Relaxed structures from a DFT study of these cases:
- the reaction Co* + 2 Cl* → Co vacancy + CoCl2(g) at a top Co atom (originally bonded to 5 Cl) on CoCl2(10-14)
- the reaction Co(py)* + 2 Cl* → Co vacancy + CoCl2(py)(g) (py = pyridine) at a top Co atom (originally bonded to 5 Cl) on CoCl2(10-14)
- the reaction Co* + pyridine(g) → Co(py)* (py = pyridine) at a top Co atom (originally bonded to 5 Cl) on CoCl2(10-14)
- a top Co atom (originally bonded to 5 Cl) carrying 1 py (py = pyridine) on CoCl2(10-14)
- the etch reaction CoCl2(s) + pyridine(g) → CoCl2(py)(g) (py = pyridine) of bulk CoCl2 (R-3m)
- the reaction Co* + 2 Cl* + pyridine(g) → Co vacancy + CoCl2(py)(g) (py = pyridine) at a top Co atom (originally bonded to 5 Cl) on CoCl2(10-14)

They can include metastable forms and reference structures, such as a clean host or a free molecule. Learned potentials proposed many of the starting structures, and made any amorphous part.

A slab (C5Cl48Co24H5N, net moment 72 μB), relaxed in r2SCAN+rVV10 with the first 18 atoms held:
83
Lattice="12.6963 0 0 4.9352 11.6979 0 0 0 27.5" pbc="T T F"
Cl 12.586 0.162 6.004
Cl 2.826 2.115 6
Cl 5.766 4.064 6.002
Cl 8.706 6.013 6.003
Cl 11.646 7.96 6.004
Cl 14.584 9.909 6.005
Cl 7.898 0.851 6.411
Cl 10.836 2.801 6.411
Cl 13.774 4.753 6.413
Cl 4.016 6.702 6.414
Cl 6.955 8.65 6.414
Cl 9.894 10.598 6.411
Co 10.335 0.365 6.519
Co 13.272 2.317 6.518
Co 3.514 4.268 6.518
Co 6.454 6.216 6.52
Co 9.395 8.165 6.52
Co 12.332 10.114 6.519
Co 7.797 1.003 8.825
Co 10.731 2.952 8.822
Co 13.666 4.917 8.823
Co 3.91 6.862 8.841
Co 6.845 8.814 8.823
Co 9.796 10.754 8.822
Cl 10.197 0.568 8.858
Cl 5.415 1.408 8.876
Cl 13.134 2.528 8.852
Cl 8.348 3.355 8.875
Cl 3.373 4.482 8.854
Cl 11.28 5.305 8.872
Cl 6.311 6.431 8.856
Cl 14.228 7.272 8.9
Cl 9.253 8.376 8.853
Cl 4.456 9.213 8.9
Cl 12.2 10.32 8.858
Cl 7.414 11.163 8.871
Cl 0.036 0.003 11.289
Cl 7.734 1.1 11.272
Co 5.36 1.501 11.32
Cl 2.964 1.95 11.298
Cl 10.662 3.044 11.269
Co 8.283 3.445 11.318
Cl 5.882 3.888 11.305
Cl 13.597 4.988 11.259
Co 11.214 5.39 11.316
Cl 8.803 5.826 11.299
Cl 3.85 6.952 11.291
Co 14.149 7.355 11.345
Cl 11.735 7.764 11.29
Cl 6.805 8.907 11.26
Co 4.41 9.318 11.344
Cl 9.737 10.852 11.269
Co 7.362 11.258 11.315
Cl 14.719 9.705 11.502
Co 12.589 0.208 13.621
Co 2.818 2.15 13.633
Co 5.752 4.085 13.64
Co 8.674 6.035 13.634
Co 11.602 7.976 13.621
Cl 5.26 1.661 13.744
Cl 8.176 3.597 13.744
Cl 11.081 5.525 13.736
Cl 13.978 7.357 13.749
Cl 4.474 9.477 13.748
Cl 7.288 11.433 13.736
Co 14.646 9.816 13.979
Cl 10.348 0.411 14.1
Cl 12.286 10.119 14.101
Cl 13.272 2.359 14.168
Cl 3.509 4.298 14.196
Cl 6.426 6.235 14.195
Cl 9.354 8.181 14.17
H 3.364 7.684 15.635
N 14.936 9.38 15.981
C 15.64 8.321 16.403
H 13.835 11.043 16.502
C 14.394 10.201 16.891
C 15.825 8.046 17.747
H 3.705 7.177 18.036
C 14.535 9.992 18.252
C 15.263 8.894 18.689
H 14.078 10.682 18.948
H 15.391 8.704 19.748

A slab (C5Cl48Co24H5N, net moment 72 μB), relaxed in r2SCAN+rVV10 with the first 18 atoms held:
83
Lattice="12.6963 0 0 4.9352 11.6979 0 0 0 27.5" pbc="T T F"
Cl 12.586 0.162 6.004
Cl 2.826 2.115 6
Cl 5.766 4.064 6.002
Cl 8.706 6.013 6.003
Cl 11.646 7.96 6.004
Cl 14.584 9.909 6.005
Cl 7.898 0.851 6.411
Cl 10.836 2.801 6.411
Cl 13.774 4.753 6.413
Cl 4.016 6.702 6.414
Cl 6.955 8.65 6.414
Cl 9.894 10.598 6.411
Co 10.335 0.365 6.519
Co 13.272 2.317 6.518
Co 3.514 4.268 6.518
Co 6.454 6.216 6.52
Co 9.395 8.165 6.52
Co 12.332 10.114 6.519
Co 7.797 1.003 8.825
Co 10.731 2.954 8.822
Co 13.665 4.918 8.824
Co 3.909 6.864 8.841
Co 6.845 8.815 8.824
Co 9.795 10.755 8.822
Cl 10.197 0.567 8.858
Cl 5.415 1.409 8.873
Cl 13.134 2.529 8.852
Cl 8.349 3.355 8.874
Cl 3.373 4.483 8.855
Cl 11.281 5.308 8.872
Cl 6.311 6.432 8.856
Cl 14.229 7.274 8.901
Cl 9.253 8.376 8.852
Cl 4.456 9.213 8.902
Cl 12.201 10.32 8.857
Cl 7.413 11.163 8.87
Cl 0.038 0.004 11.286
Cl 7.733 1.098 11.27
Co 5.359 1.503 11.318
Cl 2.964 1.951 11.296
Cl 10.663 3.046 11.268
Co 8.284 3.443 11.319
Cl 5.883 3.889 11.302
Cl 13.596 4.991 11.262
Co 11.213 5.392 11.316
Cl 8.802 5.826 11.297
Cl 3.851 6.952 11.293
Co 14.148 7.354 11.349
Cl 11.732 7.767 11.288
Cl 6.808 8.907 11.26
Co 4.413 9.317 11.349
Cl 9.738 10.853 11.267
Co 7.363 11.259 11.315
Cl 14.722 9.703 11.503
Co 12.584 0.211 13.617
Co 2.818 2.151 13.631
Co 5.751 4.086 13.637
Co 8.673 6.039 13.632
Co 11.595 7.985 13.619
Cl 5.259 1.664 13.742
Cl 8.175 3.598 13.742
Cl 11.078 5.532 13.737
Cl 7.288 11.437 13.734
Cl 13.97 7.367 13.751
Cl 4.475 9.483 13.751
Co 14.633 9.826 13.974
Cl 10.341 0.416 14.09
Cl 12.274 10.13 14.099
Cl 13.271 2.36 14.167
Cl 3.507 4.3 14.192
Cl 6.426 6.235 14.195
Cl 9.347 8.186 14.165
H 3.35 7.692 15.636
N 14.931 9.395 15.975
C 15.634 8.337 16.401
H 13.839 11.066 16.49
C 14.399 10.226 16.882
C 15.83 8.074 17.746
H 3.709 7.206 18.038
C 14.551 10.029 18.244
C 15.28 8.934 18.685
H 14.104 10.728 18.937
H 15.418 8.754 19.744

A molecule (C5Cl2CoH5N, net moment 3 μB), relaxed in r2SCAN+rVV10:
14
C5Cl2CoH5N
Co 0.845 -1.116 2.341
Cl 1.205 0.37 3.816
Cl 0.906 -3.227 1.999
N 0.22 -0.304 0.61
C -0.074 -1.065 -0.456
C -0.504 -0.518 -1.652
C -0.635 0.859 -1.755
C -0.331 1.645 -0.652
C 0.093 1.031 0.512
H 0.047 -2.132 -0.317
H -0.73 -1.17 -2.485
H -0.969 1.313 -2.679
H -0.418 2.722 -0.685
H 0.344 1.593 1.403
